Relaxed structures: P213 CoSi(111) on Immm Ti3B4(001)

3 cells of CoSi(111) on 10 of Ti3B4(001), with [10-1] along [100]; the film is strained by +1.2% and −2.0% in the plane and +0.5% along its normal. The learned potential PET-MAD placed the film on the substrate, for up to three pairs of terminations. DFT then relaxed up to 6 Å on each side of the interface, with the rest of the substrate held and the rest of the film rigid, and the same atoms of each slab alone.

The interface (80 B, 60 Co, 60 Si and 60 Ti atoms), relaxed in r2SCAN+rVV10:
260
Lattice="-6.0667 0 0 -3.0333 -16.2702 0 0 0 38.4" pbc="T T F"
Ti -6.069 -14.64 6.564
Ti -3.035 -14.64 6.564
Ti -6.069 -11.386 6.564
Ti -3.035 -11.386 6.564
Ti -6.069 -8.132 6.564
Ti -3.035 -8.132 6.564
Ti -6.069 -4.878 6.564
Ti -3.035 -4.878 6.564
Ti -6.069 -1.624 6.564
Ti -3.035 -1.624 6.564
B -7.585 -13.015 7.221
B -4.552 -13.015 7.221
B -7.585 -9.761 7.221
B -4.552 -9.761 7.221
B -4.552 -6.507 7.221
B -1.519 -6.507 7.221
B -4.552 -3.253 7.221
B -1.519 -3.253 7.221
B -4.552 0.001 7.221
B -1.519 0.001 7.221
B -6.069 -13.016 8.153
B -3.036 -13.016 8.153
B -6.069 -9.762 8.153
B -3.036 -9.762 8.153
B -6.069 -6.508 8.153
B -3.036 -6.508 8.153
B -6.069 -3.254 8.153
B -3.036 -3.254 8.153
B -3.036 0 8.153
B -0.002 0 8.153
Ti -7.585 -14.643 9.024
Ti -4.552 -14.643 9.024
Ti -7.585 -11.389 9.024
Ti -4.552 -11.389 9.024
Ti -4.552 -8.135 9.024
Ti -1.518 -8.135 9.024
Ti -4.552 -4.881 9.024
Ti -1.518 -4.881 9.024
Ti -4.552 -1.627 9.024
Ti -1.518 -1.627 9.024
B -6.068 -13.016 9.922
B -3.035 -13.016 9.922
B -6.068 -9.762 9.922
B -3.035 -9.762 9.922
B -6.068 -6.508 9.922
B -3.035 -6.508 9.922
B -6.068 -3.253 9.922
B -3.035 -3.253 9.922
B -3.035 0.001 9.922
B -0.001 0.001 9.922
B -7.585 -13.015 10.836
B -4.551 -13.015 10.836
B -7.585 -9.761 10.836
B -4.551 -9.761 10.836
B -4.551 -6.507 10.836
B -1.518 -6.507 10.836
B -4.551 -3.253 10.836
B -1.518 -3.253 10.836
B -4.551 0.001 10.836
B -1.518 0.001 10.836
Ti -6.067 -14.643 11.553
Ti -3.033 -14.643 11.553
Ti -6.067 -11.389 11.553
Ti -3.033 -11.389 11.553
Ti -6.067 -8.135 11.553
Ti -3.033 -8.135 11.553
Ti -6.067 -4.881 11.553
Ti -3.033 -4.881 11.553
Ti -6.067 -1.627 11.553
Ti -3.033 -1.627 11.553
Ti -7.583 -13.016 13.327
Ti -4.55 -13.016 13.327
Ti -7.583 -9.762 13.327
Ti -4.55 -9.762 13.327
Ti -4.55 -6.508 13.327
Ti -1.517 -6.508 13.327
Ti -4.55 -3.254 13.327
Ti -1.517 -3.254 13.327
Ti -4.55 0 13.327
Ti -1.517 0 13.327
B -6.064 -14.645 14.029
B -3.032 -14.645 14.039
B -3.036 -4.878 14.048
B -6.063 -11.386 14.054
B -3.03 -11.385 14.052
B -6.065 -8.139 14.061
B -3.033 -8.139 14.062
B -6.069 -4.879 14.058
B -6.072 -1.627 14.072
B -3.035 -1.627 14.074
B -7.572 -14.641 14.948
B -4.556 -14.647 14.952
B -7.575 -11.383 14.982
B -4.547 -11.381 14.977
B -7.583 -8.15 14.982
B -4.546 -8.144 14.991
B -4.546 -4.882 14.973
B -1.53 -4.875 14.97
B -4.553 -1.622 14.995
B -1.526 -1.621 15.011
Ti -3.024 -13.011 15.835
Ti -6.065 -16.266 15.872
Ti -3.037 -16.266 15.857
Ti -6.057 -13.009 15.85
Ti -6.06 -9.772 15.879
Ti -3.025 -9.769 15.881
Ti -6.064 -6.513 15.855
Ti -3.036 -6.521 15.868
Ti -6.08 -3.241 15.88
Ti -3.04 -3.244 15.902
B -4.549 -14.662 16.693
B -7.57 -14.616 16.686
B -4.541 -11.386 16.737
B -7.58 -8.175 16.741
B -4.553 -4.9 16.736
B -1.53 -4.868 16.724
B -7.57 -11.401 16.752
B -4.545 -8.138 16.771
B -4.564 -1.595 16.77
B -1.527 -1.604 16.815
B -3.031 -14.631 17.504
B -6.08 -4.888 17.55
B -6.048 -14.613 17.621
B -3.027 -11.415 17.637
B -6.074 -8.14 17.643
B -6.042 -11.413 17.678
B -3.017 -8.169 17.683
B -3.041 -4.909 17.657
B -6.073 -1.554 17.681
B -3.058 -1.597 17.726
Ti -7.576 -16.155 18.315
Ti -4.508 -13.059 18.293
Ti -7.584 -13.046 18.348
Ti -1.512 -6.508 18.282
Ti -7.576 -9.835 18.439
Ti -4.554 -9.762 18.396
Ti -4.578 -6.504 18.415
Ti -4.572 -3.271 18.354
Ti -1.532 -3.291 18.45
Ti -4.591 -16.216 18.489
Co -5.831 -14.23 19.892
Co -2.727 -8.402 19.912
Co -3.285 -12.26 20.036
Co -5.816 -11.4 19.957
Co -6.418 -7.362 20.047
Co -2.862 -5.655 20.003
Co -3.365 -1.67 19.952
Co -5.821 -0.727 20.042
Co -5.622 -3.22 20.323
Si -3.455 -14.688 20.422
Si -6.978 -4.907 20.676
Si -7.016 -15.835 20.819
Si -3.902 -10.237 20.822
Si -6.469 -9.371 20.797
Si -3.466 -3.737 20.841
Si -7.382 -12.914 20.862
Si -4.387 -7.441 20.861
Si -1.381 -2.097 20.858
Co -4.905 -16.236 21.473
Co -4.989 -5.384 21.517
Co -7.928 -10.817 21.584
Si -4.94 -12.692 21.652
Si -1.926 -7.161 21.705
Si -4.922 -1.785 21.833
Co -8.617 -15.845 22.472
Co -6.472 -14.31 22.508
Co -2.825 -13.168 22.517
Co -5.559 -10.475 22.544
Co -3.42 -8.842 22.537
Co -2.572 -5.027 22.529
Co -5.841 -7.734 22.576
Co -2.806 -2.296 22.601
Co -6.497 -3.473 22.656
Si -4.376 -14.77 23.279
Si -7.036 -12.075 23.327
Si -3.427 -11.05 23.313
Si -7.402 -9.35 23.33
Si -4.004 -6.638 23.329
Si -6.484 -5.632 23.325
Si -4.396 -3.932 23.341
Si -0.96 -1.186 23.315
Si -3.426 -0.189 23.325
Co -4.949 -12.643 24.008
Co -1.913 -7.213 24.036
Co -4.943 -1.784 24.076
Si -8.001 -14.44 24.244
Si -4.948 -9.026 24.265
Si -1.942 -3.592 24.293
Co -3.436 -16.086 25.072
Co -5.838 -14.965 25.072
Co -2.55 -12.262 25.076
Co -6.463 -10.675 25.085
Co -2.804 -9.548 25.09
Co -5.583 -6.843 25.081
Co -3.434 -5.25 25.081
Co -5.842 -4.124 25.118
Co -2.545 -1.401 25.087
Si -4.007 -13.867 25.858
Si -6.464 -12.855 25.855
Si -4.376 -11.157 25.862
Si -7.04 -8.444 25.858
Si -3.431 -7.432 25.855
Si -1.342 -5.734 25.862
Si -4.007 -3.02 25.858
Si -0.397 -2.008 25.855
Si -4.376 -0.31 25.862
Co -7.98 -14.441 26.569
Co -4.947 -9.017 26.569
Co -1.913 -3.594 26.569
Si -4.957 -16.244 26.803
Si -7.991 -10.821 26.803
Si -4.957 -5.398 26.803
Co -5.589 -14.056 27.604
Co -3.438 -12.489 27.605
Co -5.832 -11.347 27.614
Co -2.556 -8.633 27.604
Co -6.471 -7.065 27.605
Co -2.798 -5.923 27.614
Co -5.589 -3.209 27.604
Co -3.438 -1.642 27.605
Co -5.832 -0.5 27.614
Si -7.038 -15.68 28.387
Si -3.437 -14.658 28.381
Si -7.405 -12.958 28.383
Si -4.005 -10.257 28.387
Si -6.47 -9.234 28.381
Si -4.372 -7.535 28.383
Si -0.972 -4.834 28.387
Si -3.437 -3.811 28.381
Si -1.338 -2.111 28.383
Co -4.945 -16.246 29.074
Co -7.978 -10.822 29.074
Co -4.945 -5.399 29.074
Si -4.956 -12.628 29.308
Si -1.923 -7.205 29.308
Si -4.956 -1.781 29.308
Co -2.742 -13.147 30.137
Co -5.776 -7.723 30.137
Co -2.742 -2.3 30.137
Co -8.655 -15.806 30.156
Co -6.5 -14.351 30.156
Co -5.622 -10.382 30.156
Co -3.466 -8.928 30.156
Co -2.589 -4.959 30.156
Co -6.5 -3.504 30.156
Si -4.399 -14.729 30.97
Si -7.011 -12.052 30.965
Si -3.451 -11.074 30.961
Si -7.433 -9.305 30.97
Si -3.978 -6.629 30.965
Si -6.484 -5.651 30.961
Si -4.399 -3.882 30.97
Si -0.945 -1.206 30.965
Si -3.451 -0.227 30.961
Co -4.948 -12.629 31.439
Co -1.914 -7.206 31.439
Co -4.948 -1.782 31.439
Si -8.008 -14.402 31.909
Si -4.974 -8.979 31.909
Si -1.941 -3.555 31.909

The strained slab of P213 CoSi(111) alone (60 Co and 60 Si atoms), relaxed in r2SCAN+rVV10:
120
Lattice="-6.0667 0 0 -3.0333 -16.2702 0 0 0 25.6" pbc="T T F"
Co -5.549 -13.95 6.929
Co -3.501 -12.517 6.934
Co -5.744 -11.397 6.931
Co -2.516 -8.527 6.929
Co -6.534 -7.093 6.934
Co -2.711 -5.974 6.931
Co -5.549 -3.103 6.929
Co -3.501 -1.67 6.934
Co -5.744 -0.551 6.931
Si -6.951 -15.652 7.339
Si -3.408 -14.711 7.348
Si -3.917 -10.229 7.339
Si -6.442 -9.287 7.348
Si -6.951 -4.806 7.339
Si -3.408 -3.864 7.348
Si -7.438 -12.92 7.376
Si -4.404 -7.497 7.376
Si -1.371 -2.073 7.376
Co -4.927 -16.233 8.207
Co -7.961 -10.809 8.207
Co -4.927 -5.386 8.207
Si -4.942 -12.618 8.565
Si -1.909 -7.195 8.565
Si -4.942 -1.771 8.565
Co -8.627 -15.814 9.273
Co -6.468 -14.328 9.281
Co -2.735 -13.129 9.297
Co -5.593 -10.391 9.273
Co -3.434 -8.905 9.281
Co -5.768 -7.706 9.297
Co -2.56 -4.968 9.273
Co -6.468 -3.481 9.281
Co -2.735 -2.283 9.297
Si -4.368 -14.749 10.032
Si -7.003 -12.035 10.034
Si -3.416 -11.04 10.029
Si -7.401 -9.326 10.032
Si -3.97 -6.612 10.034
Si -6.449 -5.616 10.029
Si -4.368 -3.902 10.032
Si -0.936 -1.188 10.034
Si -3.416 -0.193 10.029
Co -4.923 -12.619 10.798
Co -1.889 -7.195 10.798
Co -4.923 -1.772 10.798
Si -7.97 -14.423 10.997
Si -4.937 -8.999 10.997
Si -1.904 -3.576 10.997
Co -3.413 -16.079 11.812
Co -5.816 -14.95 11.819
Co -2.528 -12.238 11.809
Co -6.446 -10.656 11.812
Co -2.783 -9.527 11.819
Co -5.561 -6.815 11.809
Co -3.413 -5.232 11.812
Co -5.816 -4.104 11.819
Co -2.528 -1.391 11.809
Si -3.985 -13.849 12.59
Si -6.442 -12.837 12.586
Si -4.354 -11.139 12.594
Si -7.018 -8.425 12.59
Si -3.409 -7.413 12.586
Si -1.32 -5.715 12.594
Si -3.985 -3.002 12.59
Si -0.375 -1.99 12.586
Si -4.354 -0.292 12.594
Co -7.958 -14.423 13.3
Co -4.925 -8.999 13.3
Co -1.891 -3.576 13.3
Si -4.935 -16.226 13.534
Si -7.969 -10.803 13.534
Si -4.935 -5.38 13.534
Co -5.567 -14.038 14.335
Co -3.415 -12.471 14.337
Co -5.81 -11.329 14.345
Co -2.534 -8.615 14.335
Co -6.449 -7.047 14.337
Co -2.776 -5.905 14.345
Co -5.567 -3.191 14.335
Co -3.416 -1.624 14.337
Co -5.81 -0.482 14.345
Si -7.016 -15.662 15.119
Si -3.415 -14.639 15.112
Si -7.383 -12.94 15.115
Si -3.983 -10.239 15.119
Si -6.448 -9.216 15.112
Si -4.349 -7.517 15.115
Si -0.95 -4.816 15.119
Si -3.415 -3.793 15.112
Si -1.316 -2.093 15.115
Co -4.922 -16.227 15.806
Co -7.956 -10.804 15.806
Co -4.923 -5.381 15.806
Si -4.934 -12.61 16.04
Si -1.901 -7.187 16.04
Si -4.934 -1.763 16.04
Co -8.633 -15.788 16.888
Co -6.477 -14.333 16.888
Co -2.72 -13.129 16.869
Co -5.6 -10.364 16.888
Co -3.444 -8.91 16.888
Co -5.754 -7.705 16.869
Co -2.567 -4.941 16.888
Co -6.477 -3.486 16.888
Co -2.72 -2.282 16.869
Si -4.377 -14.711 17.701
Si -6.989 -12.034 17.697
Si -3.429 -11.056 17.693
Si -7.41 -9.287 17.701
Si -3.956 -6.611 17.697
Si -6.462 -5.632 17.693
Si -4.377 -3.864 17.701
Si -0.923 -1.187 17.697
Si -3.429 -0.209 17.693
Co -4.926 -12.611 18.17
Co -1.892 -7.188 18.17
Co -4.926 -1.764 18.17
Si -7.986 -14.384 18.641
Si -4.952 -8.96 18.641
Si -1.919 -3.537 18.641

The interface (80 B, 60 Co, 60 Si and 60 Ti atoms), relaxed in r2SCAN+rVV10:
260
Lattice="-6.0667 0 0 -3.0333 -16.2702 0 0 0 38.4" pbc="T T F"
Ti -6.069 -14.64 6.535
Ti -3.035 -14.64 6.535
Ti -6.069 -11.386 6.535
Ti -3.035 -11.386 6.535
Ti -6.069 -8.132 6.535
Ti -3.035 -8.132 6.535
Ti -6.069 -4.878 6.535
Ti -3.035 -4.878 6.535
Ti -6.069 -1.624 6.535
Ti -3.035 -1.624 6.535
B -7.585 -13.015 7.192
B -4.552 -13.015 7.192
B -7.585 -9.761 7.192
B -4.552 -9.761 7.192
B -4.552 -6.507 7.192
B -1.519 -6.507 7.192
B -4.552 -3.253 7.192
B -1.519 -3.253 7.192
B -4.552 0.001 7.192
B -1.519 0.001 7.192
B -6.069 -13.016 8.124
B -3.036 -13.016 8.124
B -6.069 -9.762 8.124
B -3.036 -9.762 8.124
B -6.069 -6.508 8.124
B -3.036 -6.508 8.124
B -6.069 -3.254 8.124
B -3.036 -3.254 8.124
B -3.036 0 8.124
B -0.002 0 8.124
Ti -7.585 -14.643 8.995
Ti -4.552 -14.643 8.995
Ti -7.585 -11.389 8.995
Ti -4.552 -11.389 8.995
Ti -4.552 -8.135 8.995
Ti -1.518 -8.135 8.995
Ti -4.552 -4.881 8.995
Ti -1.518 -4.881 8.995
Ti -4.552 -1.627 8.995
Ti -1.518 -1.627 8.995
B -6.068 -13.016 9.893
B -3.035 -13.016 9.893
B -6.068 -9.762 9.893
B -3.035 -9.762 9.893
B -6.068 -6.508 9.893
B -3.035 -6.508 9.893
B -6.068 -3.253 9.893
B -3.035 -3.253 9.893
B -3.035 0.001 9.893
B -0.001 0.001 9.893
B -7.585 -13.015 10.807
B -4.551 -13.015 10.807
B -7.585 -9.761 10.807
B -4.551 -9.761 10.807
B -4.551 -6.507 10.807
B -1.518 -6.507 10.807
B -4.551 -3.253 10.807
B -1.518 -3.253 10.807
B -4.551 0.001 10.807
B -1.518 0.001 10.807
Ti -6.067 -14.643 11.524
Ti -3.033 -14.643 11.524
Ti -6.067 -11.389 11.524
Ti -3.033 -11.389 11.524
Ti -6.067 -8.135 11.524
Ti -3.033 -8.135 11.524
Ti -6.067 -4.881 11.524
Ti -3.033 -4.881 11.524
Ti -6.067 -1.627 11.524
Ti -3.033 -1.627 11.524
Ti -7.583 -13.016 13.298
Ti -4.55 -13.016 13.298
Ti -7.583 -9.762 13.298
Ti -4.55 -9.762 13.298
Ti -4.55 -6.508 13.298
Ti -1.517 -6.508 13.298
Ti -4.55 -3.254 13.298
Ti -1.517 -3.254 13.298
Ti -4.55 0 13.298
Ti -1.517 0 13.298
B -6.069 -14.646 14
B -3.035 -14.645 13.999
B -3.032 -11.383 14.049
B -6.07 -4.877 14.014
B -3.035 -4.876 14.02
B -6.071 -1.625 14.023
B -3.039 -1.628 14.024
B -6.066 -11.383 14.054
B -6.064 -8.144 14.055
B -3.028 -8.139 14.052
B -7.587 -14.656 14.909
B -4.554 -14.652 14.912
B -4.562 -4.868 14.929
B -1.513 -4.873 14.937
B -1.52 -1.627 14.948
B -7.584 -11.385 14.971
B -4.545 -11.387 14.972
B -7.578 -8.136 14.983
B -4.542 -8.136 14.968
B -4.562 -1.628 14.951
Ti -6.069 -13.025 15.821
Ti -3.036 -13.028 15.847
Ti -6.069 -6.492 15.85
Ti -3.031 -6.497 15.83
Ti -6.083 -3.233 15.844
Ti -3.041 -3.235 15.823
Ti -3.044 -0.011 15.822
Ti -0.012 -0.012 15.81
Ti -6.06 -9.771 15.886
Ti -3.026 -9.765 15.89
B -7.595 -14.702 16.649
B -4.56 -14.668 16.654
B -4.53 -8.104 16.743
B -1.518 -4.861 16.692
B -4.57 -4.821 16.669
B -4.578 -1.611 16.731
B -1.527 -1.613 16.718
B -7.576 -11.42 16.76
B -4.552 -11.404 16.762
B -7.576 -8.125 16.787
B -6.078 -14.702 17.49
B -3.045 -14.689 17.502
B -3.039 -4.823 17.5
B -3.03 -11.464 17.63
B -6.07 -11.412 17.611
B -6.033 -8.097 17.603
B -3.033 -8.098 17.645
B -6.094 -4.84 17.638
B -6.107 -1.62 17.649
B -3.046 -1.597 17.582
Ti -7.519 -13.217 18.334
Ti -4.457 -6.32 18.296
Ti -7.653 -16.258 18.391
Ti -4.519 -16.186 18.358
Ti -4.648 -13.124 18.356
Ti -1.577 -6.429 18.419
Ti -1.574 -3.286 18.363
Ti -4.575 -3.245 18.371
Ti -7.593 -9.771 18.518
Ti -4.493 -9.761 18.497
Si -5.798 -7.682 19.622
Si -2.844 -11.855 19.738
Si -2.833 -1.499 19.709
Co -6.26 -4.658 20.124
Co -0.406 -1.826 20.174
Co -3.518 -7.488 20.269
Co -6.28 -15.435 20.379
Co -6.571 -12.633 20.493
Co -4.092 -13.851 20.553
Co -4.099 -3.121 20.639
Co -3.305 -9.989 20.722
Co -7.27 -8.597 20.765
Si -4.17 -5.353 21.016
Si -4.151 -16.075 21.113
Si -1.65 -6.293 21.106
Si -1.968 -3.53 21.115
Si -8.069 -14.321 21.153
Si -4.68 -0.812 21.174
Si -4.716 -11.672 21.27
Si -7.246 -10.687 21.321
Si -5.127 -9.023 21.406
Co -5.654 -6.846 21.963
Co -2.59 -1.409 21.996
Co -2.635 -12.266 22.058
Si -5.702 -3.193 22.122
Si -5.668 -14.029 22.169
Si -2.71 -8.549 22.328
Co -3.273 -6.395 22.932
Co -1.115 -4.862 22.878
Co -0.212 -1.007 22.907
Co -7.174 -15.713 22.962
Co -3.49 -14.602 22.993
Co -6.309 -11.877 23.038
Co -3.47 -3.736 23.018
Co -4.172 -10.29 23.115
Co -6.574 -9.142 23.138
Si -5.096 -5.328 23.745
Si -4.14 -1.627 23.745
Si -5.079 -16.194 23.764
Si -7.744 -13.508 23.79
Si -4.154 -12.486 23.791
Si -2.069 -10.76 23.819
Si -4.73 -8.013 23.815
Si -7.187 -7.006 23.769
Si -1.666 -2.628 23.76
Co -5.663 -3.202 24.446
Co -5.658 -14.069 24.478
Co -2.634 -8.596 24.548
Si -8.697 -15.871 24.701
Si -2.624 -5.01 24.697
Si -5.683 -10.444 24.766
Co -3.271 -13.669 25.546
Co -6.305 -8.245 25.546
Co -3.272 -2.822 25.546
Co -7.184 -12.09 25.55
Co -3.51 -10.96 25.554
Co -4.151 -6.667 25.55
Co -6.544 -5.537 25.554
Co -1.117 -1.243 25.55
Co -3.51 -0.114 25.554
Si -4.722 -15.282 26.319
Si -7.178 -14.27 26.315
Si -5.09 -12.572 26.323
Si -7.755 -9.859 26.319
Si -4.145 -8.847 26.315
Si -2.057 -7.149 26.323
Si -4.722 -4.435 26.319
Si -1.112 -3.423 26.315
Si -5.09 -1.725 26.323
Co -8.692 -15.856 27.007
Co -5.659 -10.433 27.007
Co -2.626 -5.01 27.007
Si -2.638 -12.236 27.266
Si -5.672 -6.813 27.266
Si -2.638 -1.389 27.266
Co -6.3 -15.474 28.052
Co -4.152 -13.903 28.055
Co -6.548 -12.765 28.064
Co -3.267 -10.051 28.052
Co -7.185 -8.479 28.055
Co -3.515 -7.341 28.064
Co -6.3 -4.627 28.052
Co -4.152 -3.056 28.055
Co -0.481 -1.918 28.064
Si -4.141 -16.07 28.861
Si -8.121 -14.382 28.857
Si -4.725 -11.666 28.86
Si -7.175 -10.646 28.861
Si -5.088 -8.959 28.857
Si -1.692 -6.242 28.86
Si -4.141 -5.223 28.861
Si -2.054 -3.535 28.857
Si -4.725 -0.819 28.86
Co -2.628 -12.24 29.525
Co -5.661 -6.816 29.525
Co -2.628 -1.393 29.525
Si -5.67 -14.042 29.769
Si -2.637 -8.618 29.769
Si -5.67 -3.195 29.769
Co -7.182 -15.743 30.575
Co -3.482 -14.547 30.569
Co -6.337 -11.836 30.579
Co -4.149 -10.32 30.575
Co -6.515 -9.123 30.569
Co -3.304 -6.413 30.579
Co -1.115 -4.897 30.575
Co -3.482 -3.7 30.569
Co -0.27 -0.99 30.579
Si -5.053 -16.114 31.395
Si -7.729 -13.53 31.392
Si -4.207 -12.448 31.384
Si -2.02 -10.69 31.395
Si -4.696 -8.107 31.392
Si -7.24 -7.024 31.384
Si -5.053 -5.267 31.395
Si -1.662 -2.684 31.392
Si -4.207 -1.601 31.384
Co -5.657 -14.037 31.901
Co -2.624 -8.614 31.901
Co -5.657 -3.19 31.901

The strained slab of P213 CoSi(111) alone (60 Co and 60 Si atoms), relaxed in r2SCAN+rVV10:
120
Lattice="-6.0667 0 0 -3.0333 -16.2702 0 0 0 25.6" pbc="T T F"
Si -2.662 -12.22 6.674
Si -5.695 -6.797 6.674
Si -2.662 -1.374 6.674
Co -6.278 -15.443 7.535
Co -3.245 -10.02 7.535
Co -6.278 -4.596 7.535
Co -4.22 -13.869 7.553
Co -6.578 -12.799 7.555
Co -7.253 -8.446 7.553
Co -3.545 -7.375 7.555
Co -4.22 -3.022 7.553
Co -0.512 -1.952 7.555
Si -4.716 -11.643 8.045
Si -1.682 -6.22 8.045
Si -4.716 -0.797 8.045
Si -4.149 -16.098 8.052
Si -8.18 -14.371 8.067
Si -7.182 -10.674 8.052
Si -5.147 -8.948 8.067
Si -4.149 -5.251 8.052
Si -2.114 -3.525 8.067
Co -2.643 -12.232 8.979
Co -5.676 -6.808 8.979
Co -2.643 -1.385 8.979
Si -5.706 -14.044 9.213
Si -2.673 -8.621 9.213
Si -5.706 -3.197 9.213
Co -6.346 -11.834 9.949
Co -3.312 -6.411 9.949
Co -0.279 -0.988 9.949
Co -7.22 -15.737 9.95
Co -3.517 -14.56 9.967
Co -4.187 -10.314 9.95
Co -6.55 -9.136 9.967
Co -1.154 -4.89 9.95
Co -3.517 -3.713 9.967
Si -5.115 -16.169 10.737
Si -7.771 -13.477 10.739
Si -4.185 -12.457 10.735
Si -2.081 -10.746 10.737
Si -4.738 -8.054 10.739
Si -7.218 -7.034 10.735
Si -5.115 -5.323 10.737
Si -1.704 -2.63 10.739
Si -4.185 -1.61 10.735
Co -5.687 -14.044 11.46
Co -2.654 -8.621 11.46
Co -5.687 -3.197 11.46
Si -8.728 -15.847 11.673
Si -5.694 -10.423 11.673
Si -2.661 -5 11.673
Co -3.296 -13.662 12.503
Co -7.208 -12.083 12.508
Co -3.535 -10.953 12.512
Co -6.329 -8.238 12.503
Co -4.175 -6.659 12.508
Co -6.568 -5.529 12.512
Co -3.296 -2.815 12.503
Co -1.142 -1.236 12.508
Co -3.535 -0.106 12.512
Si -4.746 -15.275 13.277
Si -7.203 -14.263 13.273
Si -5.114 -12.565 13.281
Si -7.779 -9.851 13.277
Si -4.169 -8.839 13.273
Si -2.081 -7.141 13.281
Si -4.746 -4.428 13.277
Si -1.136 -3.416 13.273
Si -5.114 -1.718 13.281
Co -8.716 -15.849 13.965
Co -5.683 -10.425 13.965
Co -2.65 -5.002 13.965
Si -2.662 -12.229 14.224
Si -5.696 -6.805 14.224
Si -2.663 -1.382 14.224
Co -6.324 -15.467 15.01
Co -4.176 -13.895 15.013
Co -6.572 -12.757 15.022
Co -3.291 -10.043 15.01
Co -7.209 -8.472 15.013
Co -3.539 -7.334 15.022
Co -6.324 -4.62 15.01
Co -4.176 -3.048 15.013
Co -0.505 -1.911 15.022
Si -4.166 -16.062 15.818
Si -8.145 -14.375 15.815
Si -4.749 -11.658 15.818
Si -7.199 -10.639 15.818
Si -5.112 -8.951 15.815
Si -1.716 -6.235 15.818
Si -4.166 -5.216 15.818
Si -2.078 -3.528 15.815
Si -4.749 -0.812 15.818
Co -2.652 -12.232 16.483
Co -5.685 -6.809 16.483
Co -2.652 -1.385 16.483
Si -5.695 -14.034 16.727
Si -2.661 -8.611 16.727
Si -5.695 -3.188 16.727
Co -7.206 -15.736 17.533
Co -3.506 -14.539 17.526
Co -6.361 -11.829 17.537
Co -4.173 -10.313 17.533
Co -6.539 -9.116 17.526
Co -3.328 -6.405 17.537
Co -1.14 -4.889 17.533
Co -3.506 -3.692 17.526
Co -0.295 -0.982 17.537
Si -4.231 -12.44 18.342
Si -7.264 -7.017 18.342
Si -4.231 -1.594 18.342
Si -5.077 -16.106 18.353
Si -7.753 -13.523 18.35
Si -2.044 -10.683 18.353
Si -4.72 -8.1 18.35
Si -5.077 -5.26 18.353
Si -1.687 -2.676 18.35
Co -5.682 -14.03 18.858
Co -2.648 -8.606 18.858
Co -5.682 -3.183 18.858
